Relaxed crystal structures

Pb3MgS4 (R-3m), relaxed in r2SCAN+rVV10:
{"group": "R-3m", "cell": {"a": 4.05, "c": 40.567}, "sites": [["Mg", "3a", 0, 0, 0], ["Pb", "3b", 0, 0, 0.5], ["Pb", "6c", 0, 0, 0.2545], ["S", "6c", 0, 0, 0.1227], ["S", "6c", 0, 0, 0.3669]]}

MgHg3SeS3 (Pmm2), relaxed in r2SCAN+rVV10:
{"group": "Pmm2", "cell": {"a": 4.179, "b": 4.181, "c": 11.703}, "sites": [["Mg", "1a", 0, 0, 0], ["S", "1b", 0, 0.5, 0.1095], ["Hg", "1d", 0.5, 0.5, 0.2361], ["Se", "1c", 0.5, 0, 0.3747], ["Hg", "1a", 0, 0, 0.5132], ["S", "1b", 0, 0.5, 0.6388], ["Hg", "1d", 0.5, 0.5, 0.7647], ["S", "1c", 0.5, 0, 0.8907]]}

MgHg4SeS4 (P1), relaxed in r2SCAN+rVV10:
{"group": "P1", "cell": {"a": 7.228, "b": 7.204, "c": 5.897, "alpha": 65.89, "beta": 65.81, "gamma": 80.45}, "sites": [["Mg", "1a", 0.99, 0.004, 0.995], ["Hg", "1a", 0.6132, 0.8017, 0.7866], ["Hg", "1a", 0.3988, 0.2025, 0.2167], ["Hg", "1a", 0.8059, 0.4011, 0.3987], ["Hg", "1a", 0.2035, 0.5962, 0.6148], ["Se", "1a", 0.2918, 0.9026, 0.1439], ["S", "1a", 0.7131, 0.1029, 0.3354], ["S", "1a", 0.9029, 0.7086, 0.9556], ["S", "1a", 0.0963, 0.2944, 0.5689], ["S", "1a", 0.5057, 0.4965, 0.7546]]}

MgHg4SeS4 (I-4), relaxed in r2SCAN:
{"group": "I-4", "cell": {"a": 9.357, "c": 5.926}, "sites": [["Mg", "2a", 0, 0, 0], ["Hg", "8g", 0.3963, 0.2062, 0.014], ["S", "8g", 0.1909, 0.0964, 0.241], ["Se", "2c", 0, 0.5, 0.25]]}

MgGeS2 (R-3m), relaxed in r2SCAN+rVV10:
{"group": "R-3m", "cell": {"a": 3.763, "c": 18.436}, "sites": [["Mg", "3a", 0, 0, 0], ["Ge", "3b", 0, 0, 0.5], ["S", "6c", 0, 0, 0.2541]]}

CaMgSn2S4 (R-3m), relaxed in r2SCAN+rVV10:
{"group": "R-3m", "cell": {"a": 3.964, "c": 39.663}, "sites": [["Mg", "3a", 0, 0, 0], ["Ca", "3b", 0, 0, 0.5], ["Sn", "6c", 0, 0, 0.2529], ["S", "6c", 0, 0, 0.1252], ["S", "6c", 0, 0, 0.3685]]}

Ca2MgSn2S5 (R-3m), relaxed in r2SCAN+rVV10:
{"group": "R-3m", "cell": {"a": 3.975, "c": 49.45}, "sites": [["Mg", "3a", 0, 0, 0], ["Ca", "6c", 0, 0, 0.2], ["Sn", "6c", 0, 0, 0.3977], ["S", "6c", 0, 0, 0.1002], ["S", "6c", 0, 0, 0.3052], ["S", "3b", 0, 0, 0.5]]}

Mg2Hg8SeS9 (P1), relaxed in r2SCAN+rVV10:
{"group": "P1", "cell": {"a": 7.46, "b": 3.945, "c": 15.37, "alpha": 82.73, "beta": 82.81, "gamma": 90.05}, "sites": [["Mg", "1a", 0.25, 0.5, 0], ["Mg", "1a", 0.7494, 0.5012, 0], ["S", "1a", -0.0004, -0.0021, 0.0004], ["S", "1a", 0.4999, 0.0029, -0.0004], ["Hg", "1a", 0.9528, 0.9093, 0.1841], ["Hg", "1a", 0.4529, 0.9104, 0.1837], ["S", "1a", 0.2042, 0.5066, 0.1822], ["S", "1a", 0.7022, 0.3151, 0.1822], ["Hg", "1a", 0.1678, 0.3034, 0.3924], ["Hg", "1a", 0.654, 0.3002, 0.3929], ["Se", "1a", 0.9113, 0.899, 0.3943], ["S", "1a", 0.4112, 0.6915, 0.3958], ["Hg", "1a", 0.8358, 0.6948, 0.6086], ["Hg", "1a", 0.3357, 0.6927, 0.6086], ["S", "1a", 0.0854, 0.3165, 0.608], ["S", "1a", 0.5849, 0.0715, 0.6078], ["Hg", "1a", 0.0466, 0.0929, 0.8145], ["Hg", "1a", 0.5465, 0.092, 0.8145], ["S", "1a", 0.7963, 0.6883, 0.818], ["S", "1a", 0.2961, 0.4932, 0.8184]]}

Mg2Hg8SeS9 (P1), relaxed in r2SCAN+rVV10:
{"group": "P1", "cell": {"a": 4.009, "b": 7.103, "c": 16.515, "alpha": 98.39, "beta": 96.9, "gamma": 91.43}, "sites": [["Mg", "1a", 0, 0, 0], ["Mg", "1a", 0.4878, 0.4996, 0.9994], ["Hg", "1a", 0.172, 0.1308, 0.6026], ["Hg", "1a", 0.3907, 0.8122, 0.8049], ["Hg", "1a", 0.4677, 0.2394, 0.1956], ["Hg", "1a", 0.4856, 0.9471, 0.4021], ["Hg", "1a", 0.6707, 0.631, 0.6025], ["Hg", "1a", 0.8867, 0.3112, 0.8045], ["Hg", "1a", 0.938, 0.7452, 0.1939], ["Hg", "1a", 0.9799, 0.4384, 0.4014], ["Se", "1a", 0.3879, 0.6529, 0.2967], ["S", "1a", 0.1191, 0.3309, 0.0827], ["S", "1a", 0.3463, 0.5366, 0.7029], ["S", "1a", 0.4567, 0.0717, 0.9136], ["S", "1a", 0.472, 0.2327, 0.4995], ["S", "1a", 0.6042, 0.8351, 0.0782], ["S", "1a", 0.8451, 0.0359, 0.7021], ["S", "1a", 0.8824, 0.1567, 0.2987], ["S", "1a", 0.9481, 0.5686, 0.9143], ["S", "1a", 0.9752, 0.7267, 0.4989]]}
